Relaxed structures: Cmcm TiSi2(021) on Im-3m K(110)

3 cells of TiSi2(021) on 4 of K(110), with [3-12] along [1-1-1]; the film is strained by +0.4% and −1.7% in the plane and +0.2% along its normal. The learned potential PET-MAD placed the film on the substrate, for up to three pairs of terminations. DFT then relaxed up to 6 Å on each side of the interface, with the rest of the substrate held and the rest of the film rigid, and the same atoms of each slab alone.

The interface (16 K, 48 Si and 24 Ti atoms), relaxed in r2SCAN+rVV10:
88
Lattice="9.1868 0 0 -3.0623 8.6614 0 0 0 38.4" pbc="T T F"
K 1.532 2.164 6.576
K 6.126 2.164 6.576
K 0.001 6.495 6.576
K 4.595 6.495 6.576
K 0 0 10.32
K 4.593 0 10.32
K -1.531 4.331 10.32
K 3.062 4.331 10.32
K -0.113 6.491 13.817
K 1.63 2.192 14.028
K 4.53 6.236 14.031
K 6.28 1.93 14.057
K -2.939 8.358 17.811
K -0.933 4.399 17.867
K 1.461 7.766 17.862
K 3.889 3.511 18.008
Si -0.307 2.105 20.136
Si 1.716 5.036 20.092
Si 3.809 7.918 20.136
Si 4.068 1.178 20.48
Si 6.138 4.101 20.482
Si -1.013 6.965 20.451
Ti 2.04 2.63 21.234
Ti 4.091 5.529 21.235
Ti 6.14 8.402 21.279
Ti 6.608 1.574 21.434
Ti -0.536 4.453 21.462
Ti 1.514 7.352 21.46
Si 2.481 0.152 22.012
Si 4.524 3.048 21.989
Si 6.574 5.94 22.012
Si 1.943 4.874 22.42
Si -0.099 1.986 22.451
Si 3.985 7.761 22.45
Si 5.249 0.378 23.259
Si 7.283 3.255 23.259
Si 0.147 6.144 23.261
Si 2.796 2.106 23.645
Si 4.838 4.993 23.645
Si -2.302 7.876 23.663
Ti 7.858 0.691 24.298
Ti 0.711 3.584 24.296
Ti 2.748 6.465 24.296
Ti 5.236 2.545 24.604
Ti -1.907 5.429 24.606
Ti 0.137 8.319 24.606
Si 1.121 1.129 25.214
Si 3.16 4.014 25.208
Si 5.2 6.898 25.214
Si 5.755 0.011 25.603
Si 7.797 2.898 25.603
Si 0.651 5.785 25.603
Si 3.957 1.286 26.445
Si 5.999 4.173 26.445
Si -1.147 7.06 26.445
Si 8.6 0.17 26.807
Si 1.455 3.057 26.807
Si 3.496 5.944 26.807
Ti 6.536 1.625 27.428
Ti -0.609 4.513 27.428
Ti 1.432 7.4 27.428
Ti 1.857 0.604 27.702
Ti 3.898 3.491 27.702
Ti 5.94 6.378 27.702
Si -0.207 2.068 28.367
Si 1.834 4.955 28.367
Si 3.876 7.842 28.367
Si 4.488 0.908 28.771
Si 6.53 3.795 28.771
Si -0.616 6.682 28.771
Si 2.67 2.195 29.562
Si 4.712 5.082 29.562
Si -2.433 7.969 29.562
Si 7.258 1.12 29.994
Si 0.113 4.007 29.994
Si 2.154 6.894 29.994
Ti 5.169 2.594 30.583
Ti 7.21 5.481 30.583
Ti 0.065 8.368 30.583
Ti 0.547 1.532 30.832
Ti 2.589 4.419 30.832
Ti 4.631 7.306 30.832
Si 5.643 0.098 31.505
Si 7.684 2.985 31.505
Si 0.539 5.872 31.505
Si 2.865 2.06 31.877
Si 4.906 4.948 31.877
Si -2.239 7.835 31.877

The strained slab of Cmcm TiSi2(021) alone (48 Si and 24 Ti atoms), relaxed in r2SCAN+rVV10:
72
Lattice="9.1868 0 0 -3.0623 8.6614 0 0 0 25.6" pbc="T T F"
Si -0.293 2.123 6.934
Si 1.748 5.01 6.934
Si 3.79 7.897 6.934
Si 4.114 1.171 7.218
Si 6.156 4.059 7.218
Si -0.989 6.946 7.218
Ti 2.063 2.622 7.954
Ti 4.104 5.51 7.954
Ti 6.146 8.397 7.954
Ti 6.646 1.547 8.243
Ti -0.499 4.434 8.243
Ti 1.542 7.321 8.243
Si 2.508 0.142 8.75
Si 4.549 3.029 8.75
Si 6.591 5.917 8.75
Si -0.073 1.967 9.24
Si 1.969 4.854 9.24
Si 4.01 7.741 9.24
Si 5.257 0.364 10.033
Si 7.298 3.251 10.033
Si 0.153 6.138 10.033
Si 2.814 2.091 10.41
Si 4.856 4.978 10.41
Si -2.289 7.865 10.41
Ti 7.878 0.675 11.085
Ti 0.733 3.562 11.085
Ti 2.774 6.449 11.085
Ti 5.253 2.532 11.381
Ti -1.892 5.419 11.381
Ti 0.15 8.306 11.381
Si 1.137 1.112 11.983
Si 3.178 4 11.983
Si 5.22 6.887 11.983
Si 7.813 2.885 12.38
Si 0.668 5.772 12.38
Si 2.709 8.659 12.38
Si 3.973 1.273 13.223
Si 6.015 4.16 13.223
Si -1.131 7.047 13.223
Si 8.616 0.157 13.584
Si 1.471 3.044 13.584
Si 3.512 5.931 13.584
Ti 6.552 1.612 14.204
Ti -0.593 4.499 14.204
Ti 1.448 7.386 14.204
Ti 1.873 0.591 14.479
Ti 3.914 3.478 14.479
Ti 5.956 6.365 14.479
Si -0.191 2.054 15.144
Si 1.851 4.941 15.144
Si 3.892 7.829 15.144
Si 4.504 0.895 15.548
Si 6.546 3.782 15.548
Si -0.599 6.669 15.548
Si 2.686 2.182 16.339
Si 4.728 5.069 16.339
Si -2.417 7.956 16.339
Si 7.274 1.106 16.771
Si 0.129 3.993 16.771
Si 2.171 6.88 16.771
Ti 5.185 2.58 17.36
Ti 7.227 5.468 17.36
Ti 0.081 8.355 17.36
Ti 0.564 1.519 17.609
Ti 2.605 4.406 17.609
Ti 4.647 7.293 17.609
Si 5.659 0.084 18.282
Si 7.701 2.971 18.282
Si 0.555 5.858 18.282
Si 2.881 2.047 18.654
Si 4.922 4.934 18.654
Si -2.223 7.821 18.654
